Relaxed surfaces of Mn2GeSnRh4 (P4/mmm)

Miller indices refer to the conventional cell with roughly a = 4.3 Å, c = 6.1 Å. A slab's termination, or an adsorbate's site, needn't be the most stable one. Unless it was free, the lattice is the bulk crystal's, which may come from another functional.

A (112) slab (6 Ge, 12 Mn, 24 Rh and 6 Sn atoms, net moment 56.9 μB), relaxed in r2SCAN:
48
Lattice="6.1193 0 0 0 8.7142 0 0 0 25.3306" pbc="T T F"
Sn 0 2.238 6.981
Mn 3.06 2.206 7.13
Mn 3.06 6.594 7.077
Ge 0 6.552 7.259
Rh 1.425 8.679 7.343
Rh 4.694 8.679 7.343
Rh 1.509 4.455 7.41
Rh 4.61 4.455 7.41
Mn 0 0.072 9.449
Sn 3.06 0.081 9.383
Rh 1.511 2.29 9.44
Rh 4.608 2.29 9.44
Mn 0 4.426 9.424
Ge 3.06 4.414 9.368
Rh 1.559 6.554 9.395
Rh 4.56 6.554 9.395
Ge 0 2.267 11.537
Mn 3.06 2.27 11.55
Rh 1.539 4.399 11.538
Rh 4.58 4.399 11.538
Sn 0 6.629 11.565
Mn 3.06 6.631 11.595
Rh 1.539 0.141 11.651
Rh 4.58 0.141 11.651
Rh 1.521 2.248 13.68
Rh 4.599 2.248 13.68
Mn 0 4.472 13.736
Mn 0 0.118 13.781
Ge 3.06 0.122 13.793
Sn 3.06 4.474 13.766
Rh 1.52 6.704 13.792
Rh 4.599 6.704 13.792
Rh 1.549 0.099 15.891
Rh 4.57 0.099 15.891
Sn 0 2.307 15.947
Mn 3.06 2.317 15.882
Rh 1.501 4.549 15.935
Rh 4.619 4.549 15.935
Mn 3.06 6.676 15.907
Ge 0 6.689 15.963
Rh 1.551 6.648 17.92
Rh 4.569 6.648 17.92
Rh 1.634 2.423 17.988
Rh 4.485 2.423 17.988
Ge 3.06 4.551 18.072
Mn 0 0.182 18.2
Sn 3.06 0.15 18.35
Mn 0 4.509 18.254

A (100) slab (3 Ge, 6 Mn, 12 Rh and 3 Sn atoms, net moment 28.6 μB), relaxed in r2SCAN with the first 8 atoms held:
24
Lattice="4.327 0 0 0 6.2042 0 0 0 25.1575" pbc="T T F"
Ge 2.163 0 11.497
Rh 0 1.481 11.497
Mn 2.163 3.102 11.497
Rh 0 4.723 11.497
Mn 0 0 13.66
Rh 2.163 1.481 13.66
Sn 0 3.102 13.66
Rh 2.163 4.723 13.66
Mn 2.163 3.102 7.057
Ge 2.163 0 7.151
Rh 0 1.419 7.267
Rh 0 4.785 7.267
Mn 0 0 9.347
Sn 0 3.102 9.285
Rh 2.163 1.487 9.372
Rh 2.163 4.718 9.372
Ge 2.163 0 15.829
Rh 0 1.483 15.816
Mn 2.163 3.102 15.784
Rh 0 4.721 15.816
Rh 2.163 1.542 17.784
Rh 2.163 4.662 17.784
Mn 0 0 18.109
Sn 0 3.102 18.175

A (113) slab (7 Ge, 14 Mn, 28 Rh and 7 Sn atoms, net moment 66.4 μB), relaxed in r2SCAN with the first 20 atoms held:
56
Lattice="6.1193 0 0 3.0597 11.079 0 0 0 25.847" pbc="T T F"
Mn 3.06 9.483 10.967
Ge 6.119 9.483 10.967
Rh 1.53 0.501 11.337
Rh 4.589 0.501 11.337
Sn 3.06 2.676 11.823
Mn 6.119 2.676 11.823
Rh 1.53 4.852 12.31
Rh 4.589 4.852 12.31
Ge 3.06 6.949 12.68
Mn 6.119 6.949 12.68
Rh 4.589 9.045 13.05
Rh 7.649 9.045 13.05
Mn 3.06 0.142 13.537
Sn 6.119 0.142 13.537
Rh 1.53 2.317 14.024
Rh 4.589 2.317 14.024
Mn 3.06 4.414 14.394
Ge 6.119 4.414 14.394
Rh 4.589 6.51 14.764
Rh 7.649 6.51 14.764
Rh 1.534 1.494 7.371
Rh 4.586 1.494 7.371
Mn 6.119 3.561 7.462
Ge 3.06 3.473 7.615
Rh 1.637 5.523 8.081
Rh 4.483 5.523 8.081
Sn 3.06 7.8 8.162
Mn 6.119 7.735 8.293
Rh 4.592 9.858 8.974
Rh 7.647 9.858 8.974
Ge 6.119 0.849 9.207
Mn 3.06 0.88 9.238
Rh 1.505 3.021 9.69
Rh 4.614 3.021 9.69
Sn 6.119 5.23 10.1
Mn 3.06 5.209 10.163
Rh 4.572 7.391 10.593
Rh 7.667 7.391 10.593
Mn 3.06 8.692 15.193
Sn 6.119 8.68 15.262
Rh 4.607 10.877 15.687
Rh 7.632 10.877 15.687
Ge 3.06 1.886 16.085
Mn 6.119 1.911 16.068
Rh 1.519 4.045 16.48
Rh 4.601 4.045 16.48
Sn 3.06 6.194 17.136
Mn 6.119 6.226 17.107
Rh 4.488 8.413 17.287
Rh 7.751 8.413 17.287
Ge 3.06 10.434 17.799
Rh 1.534 1.403 18.015
Rh 4.585 1.403 18.015
Mn 6.119 10.333 18.007
Mn 3.06 3.449 18.585
Sn 6.119 3.45 18.717

A (111) slab (10 Ge, 20 Mn, 40 Rh and 10 Sn atoms, net moment 96.4 μB), relaxed in r2SCAN:
80
Lattice="6.1193 0 0 0 13.8352 0 0 0 28.0605" pbc="T T F"
Mn 0 13.787 7.191
Ge 3.06 13.642 7.442
Rh 1.629 5.011 8.109
Rh 4.491 5.011 8.109
Rh 1.513 11.871 8.076
Rh 4.606 11.871 8.076
Sn 0 2.949 8.33
Sn 3.06 9.678 8.304
Mn 3.06 2.88 8.446
Mn 0 9.646 8.431
Rh 1.495 0.796 9.176
Rh 4.624 0.796 9.176
Rh 1.614 7.667 9.289
Rh 4.506 7.667 9.289
Mn 0 5.667 9.881
Ge 3.06 5.654 9.977
Ge 0 12.519 9.95
Mn 3.06 12.555 9.973
Rh 1.504 3.574 10.631
Rh 4.615 3.574 10.631
Rh 1.554 10.499 10.631
Rh 4.566 10.499 10.631
Sn 0 8.366 11.244
Mn 0 1.483 11.282
Sn 3.06 1.477 11.27
Mn 3.06 8.381 11.293
Rh 1.518 6.213 11.98
Rh 4.602 6.213 11.98
Rh 1.526 13.175 11.958
Rh 4.593 13.175 11.958
Ge 0 4.21 12.639
Mn 3.06 4.213 12.649
Mn 0 11.136 12.632
Ge 3.06 11.125 12.629
Rh 1.535 2.211 13.39
Rh 4.585 2.211 13.39
Rh 1.522 9.131 13.368
Rh 4.598 9.131 13.368
Sn 0 0.076 14.03
Mn 3.06 0.076 14.03
Mn 0 6.993 14.03
Sn 3.06 6.993 14.03
Rh 1.522 4.856 14.693
Rh 4.598 4.856 14.693
Rh 1.535 11.775 14.67
Rh 4.585 11.775 14.67
Mn 0 2.851 15.429
Ge 3.06 2.861 15.431
Ge 0 9.777 15.422
Mn 3.06 9.774 15.411
Rh 1.526 0.811 16.102
Rh 4.593 0.811 16.102
Rh 1.518 7.774 16.08
Rh 4.602 7.774 16.08
Sn 0 5.62 16.816
Mn 3.06 5.605 16.767
Mn 0 12.504 16.778
Sn 3.06 12.51 16.791
Rh 1.554 3.488 17.43
Rh 4.566 3.488 17.43
Rh 1.504 10.412 17.43
Rh 4.615 10.412 17.43
Mn 3.06 1.432 18.088
Ge 0 1.467 18.11
Ge 3.06 8.332 18.083
Mn 0 8.319 18.18
Rh 1.614 6.319 18.771
Rh 4.506 6.319 18.771
Rh 1.495 13.19 18.884
Rh 4.624 13.19 18.884
Mn 0 4.34 19.63
Mn 3.06 11.106 19.615
Sn 0 11.038 19.73
Sn 3.06 4.308 19.757
Rh 1.513 2.116 19.985
Rh 4.606 2.116 19.985
Rh 1.629 8.976 19.951
Rh 4.491 8.976 19.951
Ge 3.06 0.344 20.619
Mn 0 0.199 20.87
